Relaxed structures: Fm-3m Au(111) on P-6m2 ZrTe(11-20)

7 cells of Au(111) on 2 of ZrTe(11-20), with [12-3] along [1-101]; the film is strained by +0.7% and −1.6% in the plane and +0.7% along its normal. The learned potential PET-MAD placed the film on the substrate, for up to three pairs of terminations. DFT then relaxed up to 6 Å on each side of the interface, with the rest of the substrate held and the rest of the film rigid, and the same atoms of each slab alone.

The interface (Au35Te14Zr14), relaxed in r2SCAN+rVV10:
63
Lattice="3.8735 6.5565 0 -3.8735 6.5565 0 0 0 38.4" pbc="T T F"
Te -1.938 4.064 7.265
Te 1.936 4.064 7.265
Zr -0.004 6.012 8.162
Zr -0.004 12.568 8.162
Zr 0.001 3.297 9.484
Te -1.938 7.626 9.521
Te 1.936 7.626 9.521
Zr 0.001 9.854 9.484
Te -1.937 4.335 11.409
Te 1.936 4.335 11.409
Zr 0 6.511 11.427
Zr 0 13.068 11.427
Zr 0 3.278 13.314
Te -1.937 7.649 13.314
Te 1.937 7.649 13.314
Zr 0 9.835 13.314
Te -1.946 4.372 15.188
Te 1.944 4.368 15.192
Zr -3.869 6.548 15.21
Zr -0.004 6.549 15.22
Zr -0.008 3.263 17.018
Te 1.951 7.603 17.148
Zr 0.007 9.796 17.06
Te -1.948 7.578 17.198
Te 1.89 4.201 18.941
Te -1.906 4.262 19.003
Zr 0.063 6.478 19.048
Zr -0.059 12.944 19.05
Au 1.992 6.837 21.218
Au -2.942 7.642 21.349
Au -0.245 8.557 21.279
Au -1.35 2.998 21.481
Au 1.416 3.872 21.615
Au -0.764 5.811 21.647
Au 0.245 11.433 21.613
Au -0.772 1.385 23.827
Au -0.242 4.174 23.928
Au 2.514 5.157 23.936
Au 0.37 7.031 23.924
Au -1.867 8.857 23.89
Au 0.852 9.806 23.878
Au -2.451 6.079 23.963
Au 0.338 2.638 26.28
Au -1.876 4.511 26.28
Au 0.891 5.448 26.28
Au 3.658 6.384 26.28
Au -1.323 7.321 26.28
Au 1.444 8.258 26.28
Au -0.769 10.131 26.28
Au -1.318 2.945 28.668
Au 1.449 3.881 28.668
Au -0.764 5.755 28.668
Au 2.002 6.691 28.668
Au -2.978 7.628 28.668
Au -0.211 8.565 28.668
Au 0.342 11.375 28.668
Au -0.76 1.386 31.115
Au -0.206 4.196 31.115
Au 2.561 5.132 31.115
Au -2.42 6.069 31.115
Au 0.347 7.005 31.115
Au -1.866 8.879 31.115
Au 0.901 9.815 31.115

The strained slab of Fm-3m Au(111) alone (Au35), relaxed in r2SCAN+rVV10:
35
Lattice="3.8735 6.5565 0 -3.8735 6.5565 0 0 0 23.04" pbc="T T F"
Au -1.387 2.919 6.752
Au 1.38 3.855 6.752
Au -0.833 5.728 6.753
Au 1.934 6.665 6.752
Au -3.047 7.602 6.752
Au -0.28 8.538 6.752
Au 0.274 11.348 6.752
Au -0.253 4.154 9.162
Au 2.513 5.091 9.162
Au -2.467 6.028 9.162
Au 0.3 6.965 9.162
Au 3.067 7.901 9.162
Au -1.913 8.838 9.162
Au 0.853 9.774 9.162
Au 0.333 2.585 11.525
Au -1.881 4.458 11.525
Au 0.886 5.395 11.525
Au 3.653 6.332 11.525
Au -1.327 7.268 11.525
Au 1.439 8.205 11.525
Au -0.774 10.078 11.525
Au -1.323 2.892 13.913
Au 1.444 3.829 13.913
Au -0.769 5.702 13.913
Au 1.997 6.639 13.913
Au -2.983 7.576 13.913
Au -0.216 8.512 13.913
Au 0.337 11.322 13.913
Au -0.765 1.333 16.36
Au -0.211 4.143 16.36
Au 2.556 5.08 16.36
Au -2.425 6.016 16.36
Au 0.342 6.953 16.36
Au -1.871 8.826 16.36
Au 0.895 9.763 16.36
